Relaxed surfaces of Rb3Cu2O5 (Cmcm)

Miller indices refer to the conventional cell with roughly a = 5.4 Å, b = 18.1 Å, c = 8.8 Å. A slab's termination, or an adsorbate's site, needn't be the most stable one. Unless it was free, the lattice is the bulk crystal's, which may come from another functional.

A (010) slab (8 Cu, 20 O and 12 Rb atoms, net moment 4 μB), relaxed in r2SCAN:
40
Lattice="5.4167 0 0 0 8.8061 0 0 0 34.0576" pbc="T T F"
O 0 2.202 8.22
Rb 2.708 2.202 8.808
Rb 0 4.457 10.107
Rb 0 8.753 10.107
O 1.338 2.202 11.232
O 4.079 2.202 11.232
O 1.337 6.605 11.384
O 4.079 6.605 11.384
Cu 2.708 2.202 12.427
Cu 0 2.202 12.475
Cu 0 6.605 12.62
Cu 2.708 6.605 12.572
O 1.366 2.202 13.66
O 4.05 2.202 13.66
O 1.373 6.605 13.818
O 4.043 6.605 13.818
Rb 2.708 0.132 14.963
Rb 2.708 4.271 14.963
Rb 0 6.605 16.182
O 2.708 6.605 16.985
O 2.708 2.202 17.073
Rb 0 2.202 17.875
Rb 2.708 4.535 19.095
Rb 2.708 8.674 19.095
O 1.373 2.202 20.24
O 4.043 2.202 20.24
O 1.366 6.605 20.397
O 4.05 6.605 20.397
Cu 0 2.202 21.437
Cu 2.708 2.202 21.486
Cu 0 6.605 21.583
Cu 2.708 6.605 21.631
O 1.337 2.202 22.674
O 4.079 2.202 22.674
O 1.338 6.605 22.826
O 4.079 6.605 22.826
Rb 0 0.054 23.95
Rb 0 4.35 23.95
Rb 2.708 6.605 25.25
O 0 6.605 25.837

A (010) slab (8 Cu, 20 O and 12 Rb atoms, net moment 4 μB), relaxed in r2SCAN with the first 18 atoms held:
40
Lattice="5.4167 0 0 0 8.8061 0 0 0 32.7413" pbc="T T F"
O 1.366 6.605 12.245
O 4.05 6.605 12.245
Cu 0 2.202 13.089
Cu 2.708 2.202 13.134
Cu 0 6.605 13.432
Cu 2.708 6.605 13.477
O 1.342 2.202 14.321
O 4.075 2.202 14.321
O 1.336 6.605 14.675
O 4.081 6.605 14.675
Rb 0 0.175 15.715
Rb 0 4.228 15.715
Rb 2.708 6.605 17.027
O 0 2.202 17.819
O 0 6.605 17.823
Rb 2.708 2.202 18.616
Rb 0 4.578 19.928
Rb 0 8.631 19.928
O 2.708 2.202 8.979
O 2.708 6.605 9.085
Rb 0 2.202 9.388
Rb 0 6.605 9.723
Rb 2.708 4.428 10.829
Rb 2.708 8.781 10.829
O 1.362 2.202 11.895
O 4.055 2.202 11.895
O 1.334 2.202 21
O 4.083 2.202 21
O 1.334 6.605 21.275
O 4.082 6.605 21.275
Cu 0 2.202 22.246
Cu 2.708 2.202 22.193
Cu 0 6.605 22.521
Cu 2.708 6.605 22.451
O 1.374 2.202 23.433
O 4.042 2.202 23.433
O 1.381 6.605 23.703
O 4.036 6.605 23.703
Rb 2.708 0.057 24.668
Rb 2.708 4.346 24.668

A (001) slab (8 Cu, 20 O and 12 Rb atoms, net moment 4 μB), relaxed in r2SCAN:
40
Lattice="5.4167 0 0 -2.7083 9.0767 0 0 0 33.1614" pbc="T T F"
Rb 0 7.223 8.175
O -1.35 5.62 9.716
O 1.35 5.62 9.716
Rb 0 0.949 9.76
Cu 0 4.402 9.89
Cu 2.708 4.426 9.88
O 1.366 3.22 10.065
O 4.051 3.22 10.065
O 0 9.031 10.209
Rb 0 6.906 12.009
Rb 2.708 2.102 12.364
O -1.337 5.911 14.341
O 1.337 5.911 14.341
Rb 2.708 8.286 14.336
O 1.366 3.482 14.433
O 4.05 3.482 14.433
Cu 0 4.667 14.391
Cu 2.708 4.712 14.393
O 0 9.049 14.408
Rb 2.708 2.082 16.44
Rb 0 6.995 16.721
O -1.342 5.595 18.729
O 1.342 5.595 18.729
O 2.708 0.028 18.754
Rb 0 0.791 18.826
O 1.372 3.166 18.821
O 4.045 3.166 18.821
Cu 0 4.364 18.769
Cu 2.708 4.409 18.77
Rb 0 6.974 20.798
Rb 2.708 2.17 21.152
O 2.708 0.045 22.952
O -1.343 5.856 23.096
O 1.343 5.856 23.096
Cu 0 4.65 23.282
Cu 2.708 4.675 23.272
O 1.358 3.456 23.445
O 4.058 3.456 23.445
Rb 2.708 8.128 23.401
Rb 2.708 1.854 24.986

A (021) slab (8 Cu, 20 O and 12 Rb atoms, net moment 4 μB), relaxed in r2SCAN:
40
Lattice="5.4167 0 0 -2.7083 12.6465 0 0 0 26.8264" pbc="T T F"
O 1.351 2.557 8.282
O 4.066 2.557 8.282
Rb 0 4.826 8.426
Rb 0 10.951 8.776
Cu 0 1.53 8.919
Cu 2.708 1.551 8.898
O 0 8.246 8.878
Rb 2.708 7.281 9.124
O 1.363 0.508 9.583
O 4.053 0.508 9.583
O 1.334 5.742 10.86
O 4.083 5.742 10.86
Rb 2.708 11.626 11.411
Cu 0 4.838 11.716
Cu 2.708 4.868 11.68
O 0 11.095 11.832
Rb 0 8.15 11.864
Rb 2.708 1.593 12.051
O 1.366 3.978 12.534
O 4.051 3.978 12.534
O -1.342 8.669 14.292
O 1.342 8.669 14.292
Rb 0 11.053 14.776
O 2.708 1.551 14.994
Rb 2.708 4.496 14.963
Cu 0 7.779 15.146
Cu 2.708 7.808 15.111
Rb 0 1.021 15.415
O -1.375 6.905 15.966
O 1.375 6.905 15.966
O -1.345 12.138 17.243
O 1.345 12.138 17.243
Rb 0 5.366 17.703
O 2.708 4.4 17.948
Cu 0 11.096 17.928
Cu 2.708 11.116 17.907
Rb 2.708 1.696 18.05
Rb 2.708 7.821 18.4
O -1.358 10.089 18.545
O 1.358 10.089 18.545

A (041) slab (12 Cu, 30 O and 18 Rb atoms, net moment 6 μB), relaxed in r2SCAN with the first 28 atoms held:
60
Lattice="5.4167 0 0 -2.7083 19.8135 0 0 0 30.0232" pbc="T T F"
Rb 2.708 5.751 12.692
Rb 0 3.037 12.77
O -1.342 15.546 12.909
O 1.342 15.546 12.909
O 1.342 0.598 13.08
O 4.075 0.598 13.08
Rb 0 13.107 13.219
Rb 2.708 10.393 13.297
O 0 10.028 14.005
Cu 2.708 0.054 14.135
Cu 0 0.033 14.176
O 1.336 4.674 14.782
O 4.081 4.674 14.782
Rb 0 7.263 14.947
Rb 0 16.709 15.076
O -1.336 19.298 15.241
O 1.336 19.298 15.241
Cu 2.708 4.125 15.848
Cu 0 4.104 15.888
O 0 13.944 16.018
Rb 2.708 13.579 16.726
Rb 0 10.865 16.804
O 1.366 3.56 16.943
O 4.05 3.56 16.943
O 1.342 8.425 17.114
O 4.075 8.425 17.114
Rb 2.708 1.121 17.253
Rb 2.708 18.22 17.331
O 2.708 18.197 8.17
Rb 0 17.623 8.52
Rb 2.708 15.099 8.683
O -1.359 12.856 9.285
O 1.359 12.856 9.285
Cu 0 12.093 10.182
Cu 2.708 12.077 10.207
O -1.371 16.653 10.749
O 1.371 16.653 10.749
Rb 2.708 19.126 10.85
Rb 0 8.968 11.047
O -1.342 11.302 11.152
O 1.342 11.302 11.152
Cu 0 16.102 11.809
Cu 2.708 16.074 11.846
O 0 6.378 12.045
O 0 17.593 17.978
Cu 0 7.869 18.215
Cu 2.708 7.898 18.177
O -1.342 12.669 18.872
O 1.342 12.669 18.872
Rb 0 15.003 18.976
Rb 2.708 4.845 19.173
O 1.371 7.318 19.274
O 4.046 7.318 19.274
Cu 0 11.879 19.841
Cu 2.708 11.895 19.817
O -1.359 11.116 20.738
O 1.359 11.116 20.738
Rb 2.708 8.872 21.341
Rb 0 6.349 21.503
O 2.708 5.774 21.853
